Relaxed structures from a DFT study of these cases:
- HfCl4 adsorbed on a full inhibitor layer of isopropanol (bound by iPrOH → C3H7O* + ½ H2; 3.8 per nm²) on bare Ru(0001)
- the reaction HfCl4 → HfCl3* + Cl* at a full inhibitor layer of isopropanol (bound by iPrOH → C3H7O* + ½ H2; 3.8 per nm²) on bare Ru(0001)
- the reaction [C3H7O]* + HfCl4 → Cl* + [C3H7O]HfCl3 at a full inhibitor layer of isopropanol (bound by iPrOH → C3H7O* + ½ H2; 3.8 per nm²) on bare Ru(0001)
- HfCl4 adsorbed on a full inhibitor layer of isopropanol (bound by iPrOH → C3H7O* + ½ H2; 3.8 per nm²), less one molecule per cell, on bare Ru(0001)
- the reaction [C3H7O]* + HfCl4 → Cl* + [C3H7O]HfCl3* at a full inhibitor layer of isopropanol (bound by iPrOH → C3H7O* + ½ H2; 3.8 per nm²), less one molecule per cell, on bare Ru(0001)
- the reaction HfCl4 → HfCl3* + Cl* at a full inhibitor layer of isopropanol (bound by iPrOH → C3H7O* + ½ H2; 3.8 per nm²), less one molecule per cell, on bare Ru(0001)

They can include metastable forms and reference structures, such as a clean host or a free molecule. Learned potentials proposed many of the starting structures, and made any amorphous part.

A slab (C18Cl4H42HfO6Ru100), relaxed in r2SCAN+rVV10 with the first 50 atoms held:
171
Lattice="13.485 0 0 -6.7425 11.6784 0 0 0 30" pbc="T T F"
Ru 0 1.557 6
Ru 2.697 1.557 6
Ru 5.394 1.557 6
Ru 8.091 1.557 6
Ru 10.788 1.557 6
Ru -1.349 3.893 6
Ru 1.348 3.893 6
Ru 4.045 3.893 6
Ru 6.742 3.893 6
Ru 9.439 3.893 6
Ru -2.697 6.229 6
Ru 0 6.229 6
Ru 2.697 6.229 6
Ru 5.394 6.229 6
Ru 8.091 6.229 6
Ru -4.046 8.564 6
Ru -1.349 8.564 6
Ru 1.348 8.564 6
Ru 4.045 8.564 6
Ru 6.742 8.564 6
Ru -5.394 10.9 6
Ru -2.697 10.9 6
Ru 0 10.9 6
Ru 2.697 10.9 6
Ru 5.394 10.9 6
Ru 1.348 0.779 8.126
Ru 4.045 0.779 8.126
Ru 6.742 0.779 8.126
Ru 9.439 0.779 8.126
Ru 12.136 0.779 8.126
Ru 0 3.114 8.126
Ru 2.697 3.114 8.126
Ru 5.394 3.114 8.126
Ru 8.091 3.114 8.126
Ru 10.788 3.114 8.126
Ru -1.349 5.45 8.126
Ru 1.348 5.45 8.126
Ru 4.045 5.45 8.126
Ru 6.742 5.45 8.126
Ru 9.439 5.45 8.126
Ru -2.697 7.786 8.126
Ru 0 7.786 8.126
Ru 2.697 7.786 8.126
Ru 5.394 7.786 8.126
Ru 8.091 7.786 8.126
Ru -4.046 10.121 8.126
Ru -1.349 10.121 8.126
Ru 1.348 10.121 8.126
Ru 4.045 10.121 8.126
Ru 6.742 10.121 8.126
Ru 10.787 1.562 10.211
Ru 1.357 3.899 10.217
Ru -2.693 6.231 10.241
Ru 8.091 6.218 10.241
Ru -4.042 8.574 10.249
Ru 4.047 8.551 10.217
Ru -5.387 10.897 10.216
Ru -0.009 10.901 10.217
Ru 0.003 1.563 10.271
Ru 2.697 1.569 10.259
Ru 5.408 1.562 10.256
Ru 8.081 1.557 10.265
Ru -1.355 3.891 10.267
Ru 4.044 3.877 10.262
Ru 6.742 3.9 10.257
Ru 9.445 3.892 10.269
Ru 0.005 6.234 10.255
Ru 2.684 6.236 10.27
Ru 5.41 6.236 10.262
Ru -1.346 8.566 10.264
Ru 1.355 8.559 10.27
Ru 6.733 8.552 10.282
Ru -2.697 10.884 10.27
Ru 2.692 10.901 10.266
Ru 5.392 10.902 10.262
Ru 1.345 0.73 12.306
Ru 4.042 0.832 12.278
Ru 6.74 0.774 12.329
Ru 9.47 0.796 12.301
Ru 12.096 0.802 12.3
Ru 0.052 3.148 12.309
Ru 2.71 3.102 12.335
Ru 5.408 3.123 12.31
Ru 8.04 3.138 12.293
Ru 10.791 3.111 12.331
Ru 4.095 5.427 12.281
Ru 6.714 5.427 12.312
Ru -1.357 5.453 12.287
Ru 1.35 5.463 12.339
Ru 9.45 5.469 12.32
Ru 0.022 7.728 12.295
Ru 8.11 7.731 12.305
Ru -2.703 7.78 12.311
Ru 2.697 7.788 12.343
Ru 5.392 7.783 12.341
Ru -1.347 10.118 12.313
Ru 4.047 10.076 12.289
Ru 6.781 10.148 12.292
Ru -4.054 10.151 12.324
Ru 1.3 10.151 12.301
O 10.774 1.543 13.831
O 1.429 3.93 13.848
O 4.053 8.613 13.833
O -3.994 6.999 13.856
O -5.505 10.922 13.872
O -0.084 10.912 13.854
H 4.556 0.308 14.94
H 3.61 4.758 15.127
H 2.629 10.379 15.117
H -2.558 5.213 15.166
H -1.73 6.779 15.182
C -5.925 11.068 15.241
H 6.532 11.452 15.189
H 1.827 1.283 15.309
H 5.919 1.377 15.294
C 10.765 1.506 15.268
H -0.613 1.903 15.296
H 3.478 3.014 15.34
C 1.581 4.049 15.281
H 1.39 6.19 15.264
C -3.868 6.898 15.278
C 4.11 8.831 15.256
H 7.105 8.966 15.281
H -1.896 9.465 15.252
C -0.341 10.946 15.268
H 8.611 1.483 15.352
H 9.335 3.094 15.431
H 8.381 5.158 15.413
H -0.136 5.324 15.45
H -0.268 8.792 15.391
H 4.94 9.53 15.411
H 10.858 0.445 15.541
H -1.621 3.333 15.521
H 7.489 6.674 15.526
H 5.258 7.026 15.497
H 1.982 8.783 15.525
C 5.461 0.419 15.551
C 3.047 3.973 15.641
C -2.563 6.215 15.608
H 1.053 3.193 15.714
C 0.914 5.326 15.739
H -3.838 7.926 15.653
C 2.813 9.471 15.699
C -0.912 9.615 15.711
C 9.447 2.057 15.762
C 11.964 2.276 15.775
C 8.411 6.171 15.824
H 0.624 11.121 15.757
C 1.714 0.392 15.931
H 3.535 6.853 15.857
C 4.394 7.518 15.95
C 7.57 9.719 15.922
H -4.888 9.418 16.128
H -4.039 11.641 16.096
H 5.15 0.409 16.602
H 3.174 4.097 16.719
H -2.423 6.132 16.689
H 0.982 5.425 16.826
H -1.01 9.588 16.8
H 2.849 9.726 16.762
H 1.298 0.682 16.899
H 9.402 2.025 16.853
H 12.062 2.176 16.859
Cl 6.296 3.729 16.866
H 8.45 6.114 16.914
H 7.03 9.762 16.872
H 4.595 7.682 17.012
Cl 7.377 0.495 18.642
Hf 5.967 2.328 18.655
Cl 3.752 1.699 18.824
Cl 6.475 3.55 20.535

A slab (C18Cl4H42HfO6Ru100), relaxed in r2SCAN+rVV10 with the first 50 atoms held:
171
Lattice="13.485 0 0 -6.7425 11.6784 0 0 0 30" pbc="T T F"
Ru 0 1.557 6
Ru 2.697 1.557 6
Ru 5.394 1.557 6
Ru 8.091 1.557 6
Ru 10.788 1.557 6
Ru -1.349 3.893 6
Ru 1.348 3.893 6
Ru 4.045 3.893 6
Ru 6.742 3.893 6
Ru 9.439 3.893 6
Ru -2.697 6.229 6
Ru 0 6.229 6
Ru 2.697 6.229 6
Ru 5.394 6.229 6
Ru 8.091 6.229 6
Ru -4.046 8.564 6
Ru -1.349 8.564 6
Ru 1.348 8.564 6
Ru 4.045 8.564 6
Ru 6.742 8.564 6
Ru -5.394 10.9 6
Ru -2.697 10.9 6
Ru 0 10.9 6
Ru 2.697 10.9 6
Ru 5.394 10.9 6
Ru 1.348 0.779 8.126
Ru 4.045 0.779 8.126
Ru 6.742 0.779 8.126
Ru 9.439 0.779 8.126
Ru 12.136 0.779 8.126
Ru 0 3.114 8.126
Ru 2.697 3.114 8.126
Ru 5.394 3.114 8.126
Ru 8.091 3.114 8.126
Ru 10.788 3.114 8.126
Ru -1.349 5.45 8.126
Ru 1.348 5.45 8.126
Ru 4.045 5.45 8.126
Ru 6.742 5.45 8.126
Ru 9.439 5.45 8.126
Ru -2.697 7.786 8.126
Ru 0 7.786 8.126
Ru 2.697 7.786 8.126
Ru 5.394 7.786 8.126
Ru 8.091 7.786 8.126
Ru -4.046 10.121 8.126
Ru -1.349 10.121 8.126
Ru 1.348 10.121 8.126
Ru 4.045 10.121 8.126
Ru 6.742 10.121 8.126
Ru 10.787 1.562 10.211
Ru 1.356 3.9 10.216
Ru -2.694 6.231 10.24
Ru 8.09 6.218 10.24
Ru -4.043 8.574 10.25
Ru 4.047 8.55 10.217
Ru -5.387 10.897 10.216
Ru -0.009 10.901 10.217
Ru 0.003 1.563 10.271
Ru 2.698 1.57 10.26
Ru 5.408 1.562 10.257
Ru 8.08 1.556 10.266
Ru -1.355 3.891 10.267
Ru 4.044 3.877 10.262
Ru 6.742 3.9 10.257
Ru 9.444 3.892 10.269
Ru 0.004 6.234 10.254
Ru 2.684 6.237 10.271
Ru 5.41 6.235 10.262
Ru -1.346 8.567 10.265
Ru 1.356 8.559 10.269
Ru 6.734 8.552 10.282
Ru -2.698 10.885 10.27
Ru 2.692 10.902 10.267
Ru 5.393 10.902 10.263
Ru 1.346 0.729 12.306
Ru 4.042 0.833 12.28
Ru 6.739 0.772 12.333
Ru 9.47 0.797 12.303
Ru 12.096 0.803 12.301
Ru 0.053 3.148 12.308
Ru 2.709 3.105 12.336
Ru 5.408 3.122 12.313
Ru 8.04 3.137 12.293
Ru 10.791 3.11 12.332
Ru 4.094 5.427 12.281
Ru 6.713 5.427 12.312
Ru -1.358 5.453 12.287
Ru 1.349 5.461 12.338
Ru 9.451 5.47 12.319
Ru 0.022 7.728 12.295
Ru 8.111 7.73 12.306
Ru -2.704 7.779 12.31
Ru 2.698 7.788 12.345
Ru 5.391 7.782 12.342
Ru -1.346 10.119 12.313
Ru 1.301 10.15 12.3
Ru 4.047 10.074 12.29
Ru 6.783 10.149 12.293
Ru -4.053 10.15 12.325
O 10.776 1.544 13.832
O 4.064 8.612 13.836
O 1.424 3.94 13.852
O -3.995 6.999 13.856
O -5.506 10.928 13.875
O -0.075 10.897 13.852
H 4.533 0.17 14.971
H 3.61 4.761 15.116
H 2.676 10.386 15.132
H -2.559 5.222 15.178
H 1.417 6.222 15.245
H -1.739 6.792 15.197
H -1.821 9.357 15.246
C -5.927 11.085 15.243
H 6.515 11.429 15.187
H 1.749 1.336 15.267
H 5.848 1.296 15.327
C 10.769 1.513 15.269
H -0.612 1.915 15.288
C 1.575 4.078 15.283
C -3.878 6.901 15.279
H -0.168 8.739 15.319
C 4.149 8.83 15.258
H 7.179 8.968 15.331
C -0.319 10.891 15.268
H 8.614 1.485 15.363
H 3.457 3.021 15.353
H 9.335 3.098 15.415
H 8.383 5.154 15.402
H -0.123 5.381 15.43
H 4.99 9.519 15.397
H 10.864 0.455 15.548
H -1.62 3.345 15.512
H 7.479 6.663 15.512
H 5.278 7.011 15.474
C 5.435 0.316 15.578
C 3.04 3.989 15.642
C -2.571 6.225 15.619
H 2.029 8.798 15.574
H 1.036 3.236 15.729
C 0.926 5.37 15.726
H -3.858 7.929 15.654
C -0.831 9.527 15.684
C 2.867 9.483 15.722
C 9.451 2.067 15.761
C 11.967 2.288 15.769
C 8.402 6.166 15.816
H 0.642 11.098 15.754
C 1.673 0.457 15.91
H 3.562 6.86 15.876
C 4.431 7.515 15.947
C 7.622 9.752 15.951
H 2.679 0.072 16.083
H -4.823 9.494 16.154
H 5.139 0.28 16.632
H 3.171 4.127 16.719
H -2.438 6.144 16.701
Cl 6.301 3.711 16.754
H 0.988 5.477 16.812
H -0.899 9.46 16.773
H 2.926 9.75 16.78
H 1.247 0.753 16.872
H 9.411 2.05 16.852
H 12.07 2.193 16.853
H 8.433 6.105 16.906
H 7.09 9.795 16.905
H 4.66 7.677 17.004
Cl 7.391 0.575 18.649
Hf 5.981 2.407 18.613
Cl 3.766 1.781 18.798
Cl 6.489 3.695 20.45

A slab (C18H42O6Ru100), relaxed in r2SCAN+rVV10 with the first 50 atoms held:
166
Lattice="13.485 0 0 -6.7425 11.6784 0 0 0 25" pbc="T T F"
Ru 0 1.557 6
Ru 2.697 1.557 6
Ru 5.394 1.557 6
Ru 8.091 1.557 6
Ru 10.788 1.557 6
Ru -1.349 3.893 6
Ru 1.348 3.893 6
Ru 4.045 3.893 6
Ru 6.742 3.893 6
Ru 9.439 3.893 6
Ru -2.697 6.229 6
Ru 0 6.229 6
Ru 2.697 6.229 6
Ru 5.394 6.229 6
Ru 8.091 6.229 6
Ru -4.046 8.564 6
Ru -1.349 8.564 6
Ru 1.348 8.564 6
Ru 4.045 8.564 6
Ru 6.742 8.564 6
Ru -5.394 10.9 6
Ru -2.697 10.9 6
Ru 0 10.9 6
Ru 2.697 10.9 6
Ru 5.394 10.9 6
Ru 1.348 0.779 8.126
Ru 4.045 0.779 8.126
Ru 6.742 0.779 8.126
Ru 9.439 0.779 8.126
Ru 12.136 0.779 8.126
Ru 0 3.114 8.126
Ru 2.697 3.114 8.126
Ru 5.394 3.114 8.126
Ru 8.091 3.114 8.126
Ru 10.788 3.114 8.126
Ru -1.349 5.45 8.126
Ru 1.348 5.45 8.126
Ru 4.045 5.45 8.126
Ru 6.742 5.45 8.126
Ru 9.439 5.45 8.126
Ru -2.697 7.786 8.126
Ru 0 7.786 8.126
Ru 2.697 7.786 8.126
Ru 5.394 7.786 8.126
Ru 8.091 7.786 8.126
Ru -4.046 10.121 8.126
Ru -1.349 10.121 8.126
Ru 1.348 10.121 8.126
Ru 4.045 10.121 8.126
Ru 6.742 10.121 8.126
Ru 10.788 1.562 10.21
Ru 1.358 3.901 10.216
Ru -2.693 6.231 10.242
Ru 8.091 6.218 10.24
Ru 4.047 8.548 10.217
Ru -4.041 8.573 10.25
Ru -5.385 10.896 10.216
Ru -0.009 10.901 10.218
Ru 0.004 1.562 10.27
Ru 2.697 1.569 10.257
Ru 5.409 1.564 10.255
Ru 8.081 1.555 10.264
Ru -1.355 3.891 10.267
Ru 4.045 3.875 10.261
Ru 6.742 3.9 10.257
Ru 9.447 3.892 10.268
Ru 0.004 6.233 10.256
Ru 2.682 6.237 10.271
Ru 5.412 6.236 10.261
Ru -1.347 8.567 10.271
Ru 1.356 8.56 10.271
Ru 6.734 8.551 10.281
Ru -2.695 10.882 10.272
Ru 2.692 10.902 10.266
Ru 5.393 10.903 10.262
Ru 1.347 0.728 12.304
Ru 4.044 0.834 12.278
Ru 6.74 0.777 12.33
Ru 9.473 0.796 12.302
Ru 12.099 0.802 12.3
Ru 0.054 3.147 12.309
Ru 2.711 3.101 12.332
Ru 5.409 3.121 12.311
Ru 8.042 3.137 12.292
Ru 10.792 3.111 12.333
Ru 4.095 5.426 12.278
Ru 6.714 5.426 12.311
Ru -1.355 5.454 12.289
Ru 1.349 5.461 12.34
Ru 9.448 5.468 12.319
Ru 0.022 7.727 12.3
Ru 8.112 7.727 12.307
Ru -2.7 7.777 12.318
Ru 2.699 7.788 12.345
Ru 5.393 7.781 12.342
Ru -1.347 10.121 12.322
Ru 4.047 10.076 12.29
Ru 6.78 10.147 12.294
Ru -4.052 10.15 12.328
Ru 1.3 10.152 12.305
O 10.787 1.538 13.832
O 1.441 3.929 13.849
O 4.061 8.614 13.833
O -4.012 6.976 13.861
O -5.497 10.918 13.865
O -0.075 10.933 13.856
H 4.698 0.51 15.098
H 3.622 4.783 15.121
H 2.673 10.4 15.116
H -2.647 5.13 15.167
C -5.869 11.078 15.245
H 6.595 11.485 15.225
H 1.909 1.277 15.274
H 6.179 1.447 15.302
H 8.647 1.392 15.337
C 10.795 1.468 15.267
H -0.595 1.917 15.283
H 3.519 3.032 15.283
C 1.608 4.038 15.28
H 1.387 6.176 15.285
H -1.801 6.684 15.256
C -3.939 6.831 15.283
C 4.12 8.825 15.255
H 7.125 8.983 15.309
H -1.942 9.624 15.286
C -0.279 10.984 15.281
H 8.264 5.107 15.356
H 7.41 6.648 15.438
H -0.367 8.831 15.388
H 4.964 9.508 15.415
H 10.92 0.404 15.513
H 9.327 3.014 15.502
H -0.125 5.288 15.472
H 5.223 6.993 15.484
H 1.99 8.818 15.516
C 5.658 0.541 15.623
H -1.633 3.317 15.559
C 3.081 3.974 15.622
C -2.654 6.119 15.638
H 1.096 3.172 15.711
H -3.903 7.846 15.69
C 2.835 9.488 15.697
C -0.942 9.696 15.728
H 0.717 11.062 15.732
C 9.463 1.966 15.783
C 11.979 2.255 15.782
C 0.927 5.302 15.755
C 8.304 6.118 15.772
C 1.817 0.385 15.896
H 3.499 6.864 15.857
C 4.376 7.506 15.945
C 7.617 9.733 15.934
H -3.935 11.616 15.999
H -4.842 9.416 16.118
H 5.473 0.595 16.7
H 3.226 4.068 16.702
H -2.553 6.004 16.721
H 0.999 5.393 16.843
H -1.024 9.663 16.818
H 2.873 9.739 16.761
H 1.458 0.673 16.888
H 9.41 1.88 16.872
H 12.092 2.129 16.862
H 8.294 6.057 16.864
H 7.099 9.791 16.895
H 4.589 7.661 17.006

A slab (C18Cl4H42HfO6Ru100), relaxed in r2SCAN+rVV10 with the first 50 atoms held:
171
Lattice="13.485 0 0 -6.7425 11.6784 0 0 0 30" pbc="T T F"
Ru 0 1.557 6
Ru 2.697 1.557 6
Ru 5.394 1.557 6
Ru 8.091 1.557 6
Ru 10.788 1.557 6
Ru -1.349 3.893 6
Ru 1.348 3.893 6
Ru 4.045 3.893 6
Ru 6.742 3.893 6
Ru 9.439 3.893 6
Ru -2.697 6.229 6
Ru 0 6.229 6
Ru 2.697 6.229 6
Ru 5.394 6.229 6
Ru 8.091 6.229 6
Ru -4.046 8.564 6
Ru -1.349 8.564 6
Ru 1.348 8.564 6
Ru 4.045 8.564 6
Ru 6.742 8.564 6
Ru -5.394 10.9 6
Ru -2.697 10.9 6
Ru 0 10.9 6
Ru 2.697 10.9 6
Ru 5.394 10.9 6
Ru 1.348 0.779 8.126
Ru 4.045 0.779 8.126
Ru 6.742 0.779 8.126
Ru 9.439 0.779 8.126
Ru 12.136 0.779 8.126
Ru 0 3.114 8.126
Ru 2.697 3.114 8.126
Ru 5.394 3.114 8.126
Ru 8.091 3.114 8.126
Ru 10.788 3.114 8.126
Ru -1.349 5.45 8.126
Ru 1.348 5.45 8.126
Ru 4.045 5.45 8.126
Ru 6.742 5.45 8.126
Ru 9.439 5.45 8.126
Ru -2.697 7.786 8.126
Ru 0 7.786 8.126
Ru 2.697 7.786 8.126
Ru 5.394 7.786 8.126
Ru 8.091 7.786 8.126
Ru -4.046 10.121 8.126
Ru -1.349 10.121 8.126
Ru 1.348 10.121 8.126
Ru 4.045 10.121 8.126
Ru 6.742 10.121 8.126
Ru -0.007 1.558 10.24
Ru -1.351 3.906 10.243
Ru 1.363 3.886 10.236
Ru 4.049 3.892 10.244
Ru 6.727 3.892 10.242
Ru 9.45 3.898 10.24
Ru -0.001 6.237 10.249
Ru 5.394 6.229 10.247
Ru 8.085 6.234 10.238
Ru -4.045 8.557 10.205
Ru -1.352 8.563 10.241
Ru 2.701 1.548 10.27
Ru 8.108 1.548 10.278
Ru 10.78 1.549 10.263
Ru 5.395 1.555 10.262
Ru -2.686 6.229 10.26
Ru 2.692 6.224 10.259
Ru 1.361 8.563 10.258
Ru 4.047 8.579 10.256
Ru 6.742 8.574 10.296
Ru -5.386 10.905 10.288
Ru -2.704 10.912 10.277
Ru 0.001 10.909 10.25
Ru 2.702 10.899 10.279
Ru 5.406 10.894 10.268
Ru 6.748 0.81 12.314
Ru 12.128 0.775 12.273
Ru 1.318 0.877 12.346
Ru 2.739 3.145 12.276
Ru 5.364 3.142 12.273
Ru 8.083 3.136 12.271
Ru 10.8 3.111 12.291
Ru -0.033 3.175 12.278
Ru -1.302 5.447 12.303
Ru 1.333 5.446 12.29
Ru 6.808 5.407 12.301
Ru 9.4 5.446 12.292
Ru 4.069 5.468 12.311
Ru -2.695 7.768 12.282
Ru 0.008 7.843 12.302
Ru 2.749 7.756 12.329
Ru 5.375 7.771 12.314
Ru 8.109 7.795 12.289
Ru -1.31 10.095 12.299
Ru 1.352 10.076 12.318
Ru 4.049 10.129 12.305
Ru 4.051 0.803 12.361
Ru 9.449 0.776 12.357
Ru -3.983 10.078 12.354
Ru 6.721 10.125 12.397
O 8.088 4.847 13.924
O 4.004 6.887 13.885
O -0.036 9.316 13.9
O -0.32 4.573 13.966
H 6.752 0.38 14.241
O 9.572 1.05 14.32
H 10.585 3.588 14.334
Cl -4.001 8.522 14.349
H 7.294 2.126 14.533
O 6.916 10.165 14.601
Cl 0.82 1.544 14.665
H 11.87 2.365 14.741
Hf -4.785 11.072 14.687
Cl 4.01 0.985 14.784
H 5.172 9.162 14.79
C 7.247 1.11 14.938
C 11.4 3.3 15.04
H 3.875 4.436 15.024
H 7.379 6.421 15.001
H 0.196 6.92 14.951
H 2.29 5.203 15.102
C -1.086 4.426 15.181
C 7.803 5.431 15.214
H -1.469 7.443 15.227
H 4.708 11.549 15.229
C 8.647 0.634 15.288
H 5.936 4.361 15.271
H -1.642 5.36 15.303
C 3.917 6.592 15.296
C -0.059 9.039 15.324
H 1.905 11.209 15.34
H 9.852 6.05 15.409
C 3.303 5.225 15.516
C -0.433 7.593 15.541
C 5.845 9.722 15.455
H 4.948 6.608 15.663
H 2.051 7.529 15.673
H 3.404 8.662 15.691
H 0.958 9.233 15.677
H -2.042 9.771 15.67
H 6.561 1.139 15.786
C 6.776 4.581 15.932
H -0.799 10.983 15.949
H 10.87 3.106 15.972
C 9.07 5.6 16.022
C 3.088 7.659 15.975
C -1.034 9.932 16.049
C 5.118 10.918 16.023
H 6.968 7.998 16.107
H 7.216 3.639 16.259
H 0.386 3.339 16.367
C -0.183 4.266 16.392
H 9.425 4.639 16.396
H 0.516 5.098 16.459
C 6.371 8.802 16.539
H 3.245 5.002 16.585
H -0.347 7.33 16.598
H 4.288 10.578 16.648
H 5.793 11.512 16.646
C 9.043 1.193 16.652
H 8.918 2.278 16.663
H 6.401 5.106 16.815
H 10.082 0.965 16.879
H 8.885 6.256 16.877
H 3.145 7.561 17.062
H 5.532 8.364 17.082
H -1.042 9.682 17.112
Cl -4.371 10.808 17.056
H 6.993 9.349 17.246
H -0.797 4.269 17.296
H 8.41 0.768 17.435

A slab (C18H42O6Ru100), relaxed in r2SCAN+rVV10 with the first 50 atoms held:
166
Lattice="13.485 0 0 -6.7425 11.6784 0 0 0 25" pbc="T T F"
Ru 0 1.557 6
Ru 2.697 1.557 6
Ru 5.394 1.557 6
Ru 8.091 1.557 6
Ru 10.788 1.557 6
Ru -1.349 3.893 6
Ru 1.348 3.893 6
Ru 4.045 3.893 6
Ru 6.742 3.893 6
Ru 9.439 3.893 6
Ru -2.697 6.229 6
Ru 0 6.229 6
Ru 2.697 6.229 6
Ru 5.394 6.229 6
Ru 8.091 6.229 6
Ru -4.046 8.564 6
Ru -1.349 8.564 6
Ru 1.348 8.564 6
Ru 4.045 8.564 6
Ru 6.742 8.564 6
Ru -5.394 10.9 6
Ru -2.697 10.9 6
Ru 0 10.9 6
Ru 2.697 10.9 6
Ru 5.394 10.9 6
Ru 1.348 0.779 8.126
Ru 4.045 0.779 8.126
Ru 6.742 0.779 8.126
Ru 9.439 0.779 8.126
Ru 12.136 0.779 8.126
Ru 0 3.114 8.126
Ru 2.697 3.114 8.126
Ru 5.394 3.114 8.126
Ru 8.091 3.114 8.126
Ru 10.788 3.114 8.126
Ru -1.349 5.45 8.126
Ru 1.348 5.45 8.126
Ru 4.045 5.45 8.126
Ru 6.742 5.45 8.126
Ru 9.439 5.45 8.126
Ru -2.697 7.786 8.126
Ru 0 7.786 8.126
Ru 2.697 7.786 8.126
Ru 5.394 7.786 8.126
Ru 8.091 7.786 8.126
Ru -4.046 10.121 8.126
Ru -1.349 10.121 8.126
Ru 1.348 10.121 8.126
Ru 4.045 10.121 8.126
Ru 6.742 10.121 8.126
Ru 8.09 1.546 10.218
Ru -1.352 3.89 10.241
Ru 1.361 3.892 10.236
Ru 8.091 6.223 10.242
Ru -1.36 8.553 10.248
Ru 1.351 8.553 10.246
Ru 4.041 8.57 10.24
Ru -5.392 10.898 10.222
Ru -0.01 10.912 10.246
Ru 0.006 1.553 10.259
Ru 2.687 1.566 10.26
Ru 5.391 1.55 10.253
Ru 10.785 1.551 10.256
Ru 4.041 3.9 10.271
Ru 6.739 3.901 10.252
Ru 9.445 3.9 10.251
Ru -2.692 6.225 10.271
Ru 0.001 6.229 10.257
Ru 2.693 6.224 10.261
Ru 5.404 6.217 10.258
Ru -4.035 8.57 10.267
Ru 6.742 8.57 10.26
Ru -2.711 10.892 10.27
Ru 2.707 10.901 10.279
Ru 5.396 10.886 10.264
Ru 1.35 0.786 12.317
Ru 4.088 0.803 12.291
Ru 6.729 0.793 12.309
Ru 9.457 0.76 12.349
Ru 12.085 0.794 12.288
Ru 0.004 3.128 12.307
Ru 2.734 3.077 12.31
Ru 5.342 3.13 12.294
Ru 8.095 3.054 12.273
Ru 10.809 3.1 12.29
Ru -1.331 5.426 12.318
Ru 1.317 5.41 12.317
Ru 4.069 5.459 12.336
Ru 9.402 5.457 12.34
Ru -2.727 7.787 12.303
Ru -0.006 7.83 12.309
Ru 2.743 7.764 12.315
Ru 5.364 7.79 12.302
Ru 8.095 7.79 12.279
Ru -4.048 10.118 12.347
Ru -1.335 10.102 12.315
Ru 1.332 10.076 12.294
Ru 6.739 10.131 12.337
Ru 4.064 10.152 12.312
Ru 6.823 5.422 12.355
O 8.042 1.501 13.813
O -5.452 10.972 13.828
O 0.025 4.619 13.871
O 4.085 7.101 13.868
O 0 9.35 13.87
O 8.167 5.292 14.068
H 7.754 7.218 14.695
H -3.272 6.84 14.855
H 4.231 9.517 14.99
H 1.102 2.51 15.14
C 8.147 6.266 15.112
C 7.924 1.494 15.249
H 5.772 1.653 15.183
H -1.317 2.692 15.218
H 6.63 3.199 15.243
H 2.155 3.928 15.231
C -5.656 11.169 15.244
H 0.234 0.18 15.322
H 2.65 0.978 15.254
H -2.108 4.272 15.261
C 0.038 4.353 15.282
H 0.825 7.355 15.264
C 4.252 7.377 15.27
H 2.649 8.804 15.331
C -0.057 9.305 15.305
H -0.935 7.353 15.42
H 6.621 9.395 15.368
H -2.182 9.494 15.38
H -1.326 11.041 15.4
H 7.903 0.436 15.545
H 10.051 1.655 15.491
H 9.186 3.205 15.452
H 5.331 7.366 15.452
C 6.625 2.175 15.625
C 1.231 3.486 15.614
C 3.71 8.754 15.582
C -1.271 3.693 15.658
C 9.542 6.509 15.656
C -0.019 7.858 15.741
H 0.833 9.835 15.67
C 2.333 0.11 15.837
C 9.147 2.175 15.818
H 0.122 5.325 15.779
H 3.991 5.301 15.76
H 6.261 5.467 15.783
H -5.156 9.158 15.782
C -1.305 10.016 15.774
H -3.6 11.06 15.83
H 2.516 6.265 15.89
C 7.481 9.84 15.875
H 9.942 5.59 16.088
C 3.593 6.271 16.065
C 7.217 5.773 16.207
H -3.965 7.273 16.438
H 3.841 8.99 16.642
H 6.502 2.202 16.711
H 1.323 3.349 16.695
H -1.375 3.612 16.743
H 7.661 4.909 16.707
H 0.077 7.772 16.828
H 2.151 0.425 16.867
H 9.116 2.183 16.91
H -1.357 10.031 16.866
H 7.244 9.969 16.934
H 7.044 6.554 16.952
H 3.774 6.407 17.134
